Relaxed structures: amorphous Zr50Ta31N10Ti9

A learned potential made each cell by melting and quenching, and DFT then relaxed it at 0 K.

A cell of the glass, with its volume free (N10Ta30Ti9Zr49), relaxed in r2SCAN:
98
Lattice="12.3991 0 0 0 12.3991 0 0 0 12.3991" pbc="T T T"
Ta 3.708 6.597 0.156
Ta 8.794 6.937 0.231
Ta 8.581 0.432 0.283
Ta 10.57 10.289 0.26
Zr 8.443 3.903 0.623
Zr 11.669 0.586 0.831
N 7.16 5.829 0.839
Ta 12.133 3.727 0.936
Zr 5.922 11.094 1.113
Zr 6.11 7.851 1.221
Zr 2.74 4.163 1.516
Zr 5.616 4.542 1.719
Ta 3.477 9.125 1.68
Ti 1.437 7.061 1.816
N 3.775 11.315 1.798
Zr 3.982 1.172 2.029
Zr 10.829 6.002 2.074
Ti 0.077 9.463 2.097
Zr 9.167 8.837 2.417
Zr 7.101 1.486 2.458
Ta 1.711 11.638 2.522
Ta 0.924 2.011 2.792
Zr 10.375 11.703 2.943
Zr 7.792 6.251 3.039
Zr 10.32 2.746 3.112
Ta 3.981 6.584 3.173
Ti 7.493 11.116 3.521
Zr 0.869 5.276 3.732
Ta 5.963 8.706 3.939
Zr 4.39 11.106 3.907
Zr 3.828 3.629 4.27
Zr 2.378 8.753 4.359
Zr 7.591 3.639 4.526
Zr 11.797 7.913 4.526
N 2.311 11.172 4.53
Ti 2.534 0.957 4.704
Ta 5.493 1.198 4.912
Ta 0.332 10.671 4.928
Ti 11.748 0.792 5.076
Zr 10.15 5.51 5.061
N 7.95 5.798 5.173
Zr 8.377 0.565 5.401
Zr 5.699 5.824 5.446
Zr 9.673 10.207 5.433
Zr 0.805 3.294 5.477
Ta 7.879 7.86 5.791
Ta 10.157 2.856 5.986
Ta 6.389 10.393 6.061
Ta 2.757 6.077 6.228
N 11.623 9.387 6.196
Ta 4.432 8.271 6.51
Ta 0.183 5.77 6.749
Zr 2.735 11.46 6.749
Ta 3.857 2.482 6.92
Zr 7.187 2.648 7.21
Ti 1.067 8.558 7.246
Ta 8.03 5.433 7.299
Zr 10.47 7.857 7.319
Ta 5.524 0.22 7.492
Zr 0.635 1.523 7.651
Zr 11.987 11.041 7.69
Zr 10.086 0.991 8.016
Zr 8.215 10.283 8.254
Ti 2.156 4.321 8.37
Zr 10.568 4.293 8.437
Zr 5.2 5.044 8.373
Ta 6.535 7.79 8.351
Ta 4.893 10.05 8.512
N 1.474 12.099 8.519
N 3.795 3.323 8.937
N 7.121 5.839 9.215
Ti 5.501 2.338 9.325
Zr 3.192 7.165 9.265
Ta 2.213 10.279 9.341
Zr 3.01 1.099 9.433
N 1.34 8.407 9.386
Zr 0.108 6.586 9.497
Zr 7.834 0.972 9.738
Zr 9.023 6.865 9.816
Ti 7.868 3.932 9.936
Zr 11.543 9.283 9.914
Zr 0.458 3.304 10.288
Ta 9.845 11.57 10.445
Zr 0.326 12.19 10.485
Zr 5.714 11.835 10.642
Ta 3.83 4.1 10.924
Zr 10.307 2.193 11.021
Ta 6.323 5.924 11.218
Zr 4.808 8.989 11.211
Zr 7.964 9.454 11.323
Ta 10.654 5.041 11.361
N 8.185 2.29 11.524
Zr 1.538 8.713 11.745
Ta 1.332 5.518 11.803
Zr 5.977 2.194 12.037
Zr 3.015 11.432 12.116
Zr 1.862 1.88 12.356
Ta 11.511 7.613 12.368

A cell of the glass, with its volume free (N10Ta32Ti9Zr51), relaxed in r2SCAN:
102
Lattice="12.5839 0 0 0 12.5839 0 0 0 12.5839" pbc="T T T"
Zr 4.231 1.775 0.022
Ta 4.158 6.546 0.115
N 10.675 6.916 0.223
Zr 2.595 9.278 0.221
Zr 7.645 9.923 0.624
Zr 7.018 6.865 0.711
Ta 12.187 11.004 0.823
Ta 11.542 5.053 0.967
Zr 12.428 8.114 1.015
Ta 3.275 4.086 1.334
Ta 7.051 1.832 1.39
Zr 9.545 12.348 1.386
N 11.83 0.346 1.567
Ti 11.394 2.32 1.833
Ta 8.571 4.354 1.809
Zr 5.113 8.906 1.927
Ta 9.763 7 2.118
Zr 1.46 0.927 2.162
N 8.54 10.6 2.5
Zr 5.582 5.117 2.553
Ti 3.634 11.666 2.559
Ta 1.458 9.953 2.733
Ta 0.94 3.941 2.799
Ta 10.624 9.668 2.808
Zr 2.817 7.004 2.864
Zr 6.51 11.749 2.964
Zr 4.528 1.96 3.22
Ti 0.052 6.686 3.313
Zr 9.014 2.015 3.616
Ta 10.825 4.695 3.695
Zr 7.767 8.844 3.669
Zr 11.705 12.286 3.72
N 2.976 0.572 3.889
Zr 8.044 5.926 4.282
Ta 9.007 11.556 4.277
Zr 3.365 4.48 4.615
Zr 4.07 9.62 4.56
Ta 12.098 2.502 4.753
Ti 0.397 9.073 4.902
Ti 1.913 11.68 4.859
Zr 6.525 3.575 4.986
Zr 10.552 7.425 5.082
Ti 2.178 1.926 5.262
Zr 5.246 6.785 5.397
Ta 4.488 12.476 5.38
Ti 7.19 0.61 5.705
N 8.296 2.333 5.72
Zr 0.591 5.35 5.924
Ta 9.33 4.102 6.126
N 4.97 4.67 6.181
Zr 10.015 1.045 6.299
N 8.742 11.78 6.292
Zr 10.595 10.273 6.376
Ti 2.581 7.805 6.469
Ta 0.194 0.529 6.623
Zr 7.005 10.366 6.55
Zr 4.568 2.552 6.938
Zr 8.112 7.695 6.868
N 10.267 8.075 7.2
Ta 4.075 10.451 7.261
Ta 2.695 0.223 7.607
Zr 6.662 5.133 7.641
Zr 1.086 10.327 7.582
Zr 11.621 3.357 7.693
N 1.624 6.489 7.739
Zr 12.443 7.819 7.74
Ta 7.555 2.332 7.787
Zr 3.519 5.321 7.772
Ta 5.788 0.111 8.129
Zr 10.141 6.047 8.303
Zr 5.315 8.005 8.289
Zr 8.682 12.122 8.434
N 7.471 8.911 8.532
Zr 9.774 9.263 9.041
Ta 0.795 5.166 9.158
Zr 1.439 2.257 9.307
Zr 12.056 12.111 9.305
Zr 10.121 1.652 9.69
Ta 5.545 3.06 9.651
Zr 2.579 7.463 9.807
Zr 8.405 4.01 9.93
Zr 3.35 10.375 9.928
Zr 6.717 10.45 9.895
Ta 4.111 0.658 10.054
Ta 7.811 7.479 10.109
Ta 5.677 5.874 10.4
Zr 0.169 9.56 10.691
Zr 3.289 4.251 10.791
Zr 11.594 6.773 10.79
Zr 7.14 1.083 11.005
Ta 11.527 3.81 10.957
Ti 9.701 11.844 11.248
Ta 5.257 8.64 11.485
Zr 1.918 12.356 11.622
Ta 9.15 5.698 12.015
Ta 11.938 0.955 12.071
Zr 9.941 8.904 12.083
Ta 9.347 2.56 12.417
Ta 6.353 3.952 12.38
Ta 1.189 2.949 12.469
Zr 1.466 5.907 12.475
Zr 5.151 11.531 12.519

A cell of the glass, with its volume free (N10Ta30Ti9Zr49), relaxed in r2SCAN:
98
Lattice="12.3926 0 0 0 12.3926 0 0 0 12.3926" pbc="T T T"
N 4.767 0.37 0.118
Zr 9.605 7.652 0.088
Zr 5.375 10.583 0.07
Ta 3.71 2.243 0.224
Ta 6.127 3.534 0.371
Zr 1.992 10.092 0.436
Zr 11.452 2.593 0.598
Ta 3.729 4.99 0.715
Zr 11.612 11.078 0.758
Ta 6.433 0.91 1.199
N 7.932 6.562 1.154
Ta 6.921 8.562 1.271
Ta 9.453 0.429 1.647
Zr 8.719 4.406 1.711
Zr 11.795 5.414 1.683
Zr 2.071 7.203 1.87
Ta 11.718 8.331 1.878
Zr 5.815 6.133 2.054
Ta 9.287 9.991 2.152
Zr 3.68 12.345 2.161
Ta 0.615 0.466 2.321
Ta 4.157 9.201 2.395
Zr 1.631 3.416 2.672
Zr 4.89 3.007 2.984
N 5.677 0.787 3.118
Zr 8.715 7.206 3.075
Ti 1.221 10.123 3.145
Ta 6.394 10.968 3.072
N 7.629 9.185 3.232
Zr 10.955 2.596 3.508
N 12.19 4.446 3.735
Zr 7.734 1.651 3.837
N 8.95 3.553 3.859
Zr 10.863 11.594 4.013
Ta 7.231 4.842 4.201
Ti 0.8 6.17 4.19
Zr 3.912 5.672 4.303
Ti 1.703 0.984 4.528
Zr 10.28 5.305 4.537
Ta 11.69 8.634 4.515
Zr 5.881 8.147 4.57
Ta 2.536 8.332 4.905
Zr 3.715 10.716 4.897
Zr 4.831 0.872 5.115
Zr 8.695 9.42 5.094
Ta 3.101 3.362 5.552
Ta 5.868 3.527 5.937
N 4.037 7.121 5.937
Zr 0.259 3.92 5.978
Zr 0.685 10.77 6.037
Zr 8.913 3.131 6.108
Ta 9.067 0.035 6.24
Ta 11.416 1.371 6.216
Zr 6.41 11.008 6.405
Zr 8.044 6.395 6.617
Zr 11.22 7.093 6.724
Zr 2.059 6.293 6.807
Zr 1.662 1.247 7.157
Zr 10.294 9.839 7.278
Ti 4.973 5.739 7.379
Zr 4.215 8.68 7.449
Ti 7.066 1.225 7.453
Zr 4.611 1.981 7.963
Ta 10.233 4.681 7.989
Ta 7.554 8.964 8.012
Zr 3.042 11.476 8.107
Ta 11.387 12.018 8.313
Ta 2.319 4.007 8.459
Zr 0.771 8.766 8.495
Zr 9.384 1.825 8.773
Zr 7.374 4.034 8.909
Ta 0.106 5.709 9.137
Ti 8.431 11.526 9.218
Zr 12.239 2.525 9.278
N 6.011 5.596 9.316
Zr 5.611 10.812 9.336
Zr 9.608 7.137 9.429
N 4.269 0.336 9.478
Ti 5.654 7.501 9.566
Ta 2.786 6.605 9.754
Ta 2.649 1.771 9.984
Ta 2.994 9.345 10.225
Ti 0.923 11.466 10.157
Zr 4.574 4.261 10.33
Zr 10.78 9.799 10.446
Zr 5.925 1.212 10.619
N 0.787 9.524 10.68
Ta 7.609 8.981 10.792
Zr 10.723 0.364 10.997
Zr 10.334 4.544 10.954
Ti 3.419 11.989 11.198
Zr 1.419 4.313 11.47
Zr 0.504 7.542 11.516
Zr 7.118 5.972 11.591
Zr 8.501 2.148 11.748
Ta 1.205 0.98 12.161
Ta 4.297 7.673 12.157
Ta 8.311 11.239 12.177

A cell of the glass, with its volume free (N10Ta32Ti9Zr51), relaxed in r2SCAN:
102
Lattice="12.5601 0 0 0 12.5601 0 0 0 12.5601" pbc="T T T"
Zr 10.835 1.275 0.245
Zr 9.603 5.647 0.316
Ta 3.601 4.537 0.401
Zr 1.206 6.155 0.39
Ta 4.095 10.13 0.643
Zr 1.41 12.078 0.936
Zr 0.932 2.929 0.98
Ta 7.103 10.781 1.112
Zr 5.414 2.747 1.275
Ta 7.729 0.95 1.442
Ti 6.387 8.211 1.47
Ta 0.67 8.932 1.613
Ti 10.091 8.946 1.637
Ta 4.752 12.545 1.897
Ta 9.794 11.72 1.955
Ti 10.989 3.507 2.117
Ti 8.128 3.961 2.475
N 9.797 5.157 2.467
N 1.209 7.077 2.501
Zr 11.567 6.517 2.588
Zr 3.407 7.83 2.567
Zr 5.43 5.593 2.659
Ta 12.135 0.856 2.816
Ta 8.384 6.765 2.943
Zr 2.826 1.83 3.158
Zr 1.874 5.14 3.228
Zr 2.457 10.723 3.212
Ta 5.284 10.12 3.281
Ta 11.819 10.338 3.32
Ta 7.269 12.142 3.728
Zr 8.361 9.619 3.775
Zr 9.454 1.743 3.86
Zr 6.259 2.209 4.189
Ta 0.296 3.036 4.301
N 8.144 3.441 4.5
Ta 6.107 7.828 4.525
Zr 1.015 7.971 4.608
Zr 9.99 4.861 4.712
Ti 6.952 5.102 4.939
Ta 10.579 8.006 4.921
Zr 4.437 12.375 4.947
Zr 3.966 3.991 5.059
Zr 0.944 12.485 5.104
N 4.08 1.902 5.178
Zr 10.312 11.834 5.169
Ti 3.618 9.159 5.448
Ta 3.821 6.467 5.695
Ta 1.087 5.26 6.125
N 10.395 6.363 6.205
N 6.104 6.589 6.2
Ta 6.197 10.289 6.196
Ta 2.178 2.1 6.313
Zr 12.454 10.132 6.55
Zr 11.303 2.027 6.567
Zr 7.641 0.018 6.654
Zr 8.214 2.978 6.718
Zr 8.331 7.137 6.831
Ta 9.409 9.84 6.776
N 5.234 12.13 6.902
Zr 5.248 1.855 7.182
Zr 3.013 11.246 7.405
Ta 2.12 7.702 7.467
Ta 5.362 8.07 7.51
Zr 5.947 4.95 7.645
Zr 11.676 7.52 7.611
Ti 3.066 4.364 7.812
Zr 10.436 4.81 7.773
Ta 0.588 0.232 8.024
N 6.722 3.069 8.506
Zr 10.35 12.043 8.542
Zr 0.477 3.552 8.598
Ta 7.596 10.053 8.753
Zr 5.526 11.857 9.001
Zr 2.888 1.596 9.201
Ta 7.623 1.341 9.317
Ta 10.236 2.226 9.494
Ti 9.997 9.196 9.504
Zr 0.341 9.836 9.524
Zr 4.042 6.08 9.641
Zr 3.636 9.144 9.619
Zr 8.109 4.356 9.755
Zr 0.948 6.596 9.844
N 11.689 7.959 9.761
Zr 6.912 7.224 9.851
Ta 10.191 6.495 10.082
Zr 5.299 3.185 10.402
Zr 2.842 11.647 10.742
Zr 0.285 0.983 10.773
Ta 2.154 3.86 10.898
N 8.349 6.216 11.141
Ta 6.164 9.744 11.245
Zr 11.587 4.061 11.268
Zr 8.826 11.694 11.368
Zr 5.87 0.277 11.777
Zr 8.254 2.599 11.945
Ta 11.637 7.995 11.916
Ti 1.728 9.188 11.899
Zr 8.591 8.416 11.981
Zr 4.252 7.358 12.211
Ta 3.204 1.582 12.274
Zr 6.63 5.44 12.418
Ta 11.584 10.717 12.383

A cell of the glass, with its volume free (N10Ta30Ti9Zr49), relaxed in r2SCAN:
98
Lattice="12.4093 0 0 0 12.4093 0 0 0 12.4093" pbc="T T T"
N 0.657 2.268 0.373
Ta 11.906 5.808 0.368
Zr 3.872 12.378 0.424
Ta 4.761 9.497 0.475
Ta 4.945 2.452 0.722
Zr 2.337 7.584 0.698
Zr 6.741 12.128 0.683
Ta 9.527 4.422 1.13
Ta 7.73 8.858 1.209
Zr 1.791 3.978 1.296
N 9.777 9.68 1.313
Zr 4.631 5.152 1.38
Ti 9.125 1.155 1.757
Ta 11.614 2.817 1.771
Ti 11.527 10.735 1.903
N 4.754 11.189 1.924
Zr 1.6 1.012 2.012
Ta 7.534 6.101 2.188
Ta 7.027 3.243 2.337
Ta 10.121 7.912 2.427
Ta 5.191 7.735 2.678
Zr 2.977 9.83 2.759
Ta 8.891 10.972 2.874
Zr 11.768 5.344 3.125
Ta 6.161 10.306 3.086
Zr 0.454 8.38 3.196
Zr 2.602 5.763 3.403
Ti 9.471 3.053 3.549
Ta 11.259 0.639 3.583
Zr 4.027 2.856 3.736
Ti 4.079 12.166 3.755
Ta 1.009 11.592 3.964
Ta 7.854 8.276 4.147
Zr 6.67 0.846 4.169
Ta 0.668 2.916 4.155
Zr 5.536 5.675 4.561
Zr 9.131 5.769 4.727
Zr 10.8 10.01 4.909
N 5.612 11.279 4.886
Ta 9.204 0.627 5.14
Zr 2.561 7.477 5.334
Zr 5.174 8.918 5.431
Zr 7.337 3.501 5.584
Zr 7.689 10.752 5.72
Zr 12.151 6.133 5.817
Ta 2.477 4.295 5.923
Zr 1.9 10.276 5.863
Zr 2.229 1.297 6.031
Zr 10.479 2.967 5.967
Zr 11.835 12.396 6.669
Ta 4.867 2.492 6.833
Ti 7.301 6.52 6.84
Ta 9.305 8.161 6.758
Zr 5.024 11.717 6.921
Zr 7.521 1.064 7.472
Zr 4.755 5.744 7.596
Zr 12.094 8.793 7.652
Zr 0.062 3.614 7.768
N 7.162 11.338 7.84
Zr 9.768 5.413 7.86
Zr 3.614 8.875 7.935
Zr 1.815 6.351 8.05
Zr 6.709 9.161 8.218
Zr 9.45 11.002 8.219
Ta 1.507 10.929 8.592
Zr 2.823 3.483 8.716
Zr 3.232 0.651 8.832
Zr 7.185 3.808 8.792
Zr 10.086 1.751 9.028
Ta 0.33 0.892 9.266
N 0.965 4.782 9.404
Zr 9.44 8.441 9.713
Ti 7.229 6.37 9.806
Zr 11.855 6.429 9.859
Ta 6.955 11.694 9.897
Ta 11.741 10.62 10.096
Zr 5.579 1.713 10.298
Ti 1.573 8.497 10.346
Zr 4.148 10.598 10.298
Ta 4.344 7.582 10.428
Ta 4.825 4.46 10.661
Ta 9.58 4.462 10.657
Zr 12.302 3.465 10.921
Ta 6.861 9.16 11.036
Zr 2.19 5.449 11.104
Ti 8.368 1.684 11.463
Zr 2.424 2.074 11.459
N 0.649 7.148 11.6
N 3.146 9.01 11.563
Ta 7.133 4.259 12.001
Zr 9.334 10.971 11.974
Zr 11.674 0.668 12.088
Ta 8.996 6.755 12.098
N 3.496 3.908 12.249
Zr 1.588 10.675 12.211
N 11.73 10.941 12.215
Ti 6.075 6.883 12.325
Zr 11.556 8.683 12.308

A cell of the glass, with its volume free (N10Ta32Ti9Zr51), relaxed in r2SCAN:
102
Lattice="12.5746 0 0 0 12.5746 0 0 0 12.5746" pbc="T T T"
Zr 10.934 3.397 0.415
Zr 5.97 5.379 0.417
Zr 5.999 10.58 0.377
Zr 1.205 11.66 0.378
Zr 2.001 7.04 0.748
Zr 8.683 0.757 0.827
Ti 10.248 8.067 0.936
Zr 10.846 10.848 1.29
Zr 4.667 0.213 1.481
Ta 1.986 1.815 1.494
Ta 3.265 9.753 1.547
N 5.162 8.875 1.589
Ta 6.961 2.845 1.691
Zr 8.904 5.407 1.812
Ta 12.023 6.01 1.852
Zr 7.228 8.052 1.863
Ta 11.943 0.947 2.041
Zr 3.122 4.621 2.042
Ti 0.373 8.978 2.168
Ta 8.069 10.806 2.365
N 10.816 4.504 2.56
N 2.341 8.242 2.646
Zr 4.384 7.281 3.022
Zr 9.771 2.738 3.288
Zr 0.301 3.651 3.265
Zr 2.545 12.182 3.373
Zr 5.471 10.071 3.599
Zr 4.345 2.293 3.729
Ti 1.263 6.777 3.693
Zr 10.08 9.009 3.711
N 7.726 9.249 3.738
Ta 9.868 12.292 3.726
Zr 7.107 0.714 3.78
Zr 6.393 4.703 3.763
Ta 12.491 11.2 3.853
Zr 2.583 9.417 4.552
Zr 10.611 5.866 4.653
N 5.472 6.389 4.819
Ta 7.399 7.484 4.827
Zr 3.49 5.079 4.946
Zr 11.828 1.293 5.312
Ta 1.952 1.742 5.272
N 5.084 3.614 5.364
Zr 7.676 10.696 5.532
Ta 8.577 3.838 5.587
Ta 12.461 8.786 5.617
Ti 4.813 12.521 5.573
N 6.848 0.256 5.998
Ta 4.791 7.923 6.045
Ti 6.344 2.266 6.08
Ta 10.792 11.058 6.073
Zr 8.96 0.907 6.509
Zr 2.061 7.156 6.468
Ta 9.688 8.48 6.543
Zr 1.006 4.275 6.583
Zr 1.278 11.636 6.652
Zr 5.974 5.251 6.786
Ta 3.74 2.975 6.898
Ta 10.802 3.582 7.212
Ta 8.709 6.061 7.199
Ta 4.413 10.426 7.305
Ta 6.971 8.535 7.576
Zr 11.521 6.514 7.745
N 0.556 7.968 7.784
Ti 0.815 1.801 8.002
Zr 6.417 12.366 8.144
Ta 3.421 5.374 8.209
Ta 11.317 0.175 8.284
Ti 2.033 9.3 8.303
Ta 11.891 9.567 8.308
Zr 8.018 3.198 8.376
N 2.743 11.17 8.433
Zr 3.563 0.566 8.482
Zr 9.237 10.795 8.746
Zr 4.306 7.955 9.188
Ti 9.245 7.963 9.274
Zr 5.254 3.322 9.523
Ta 12.551 4.192 9.517
Ta 1.339 6.646 9.51
Ti 2.56 3.25 9.666
N 11.455 11.129 9.694
Zr 6.574 6.124 9.752
Ta 1.02 11.521 9.751
Ta 10.458 2.433 9.884
Ta 8.404 0.63 10.03
Zr 9.545 5.165 10.044
Ta 6.593 9.71 10.045
Zr 3.932 10.77 10.522
Zr 0.562 1.599 11.13
Ta 3.553 5.634 11.087
Zr 11.4 9.413 11.116
Zr 6.005 0.704 11.271
Zr 1.929 8.941 11.336
Zr 10.873 12.488 11.313
Ta 3.149 0.802 11.473
Zr 7.888 3.244 11.64
Zr 11.79 6.355 11.637
Zr 8.012 7.429 11.804
Zr 8.625 10.567 11.867
Ta 4.932 7.993 12.198
Zr 1.202 4.189 12.447
Zr 4.365 2.995 12.543
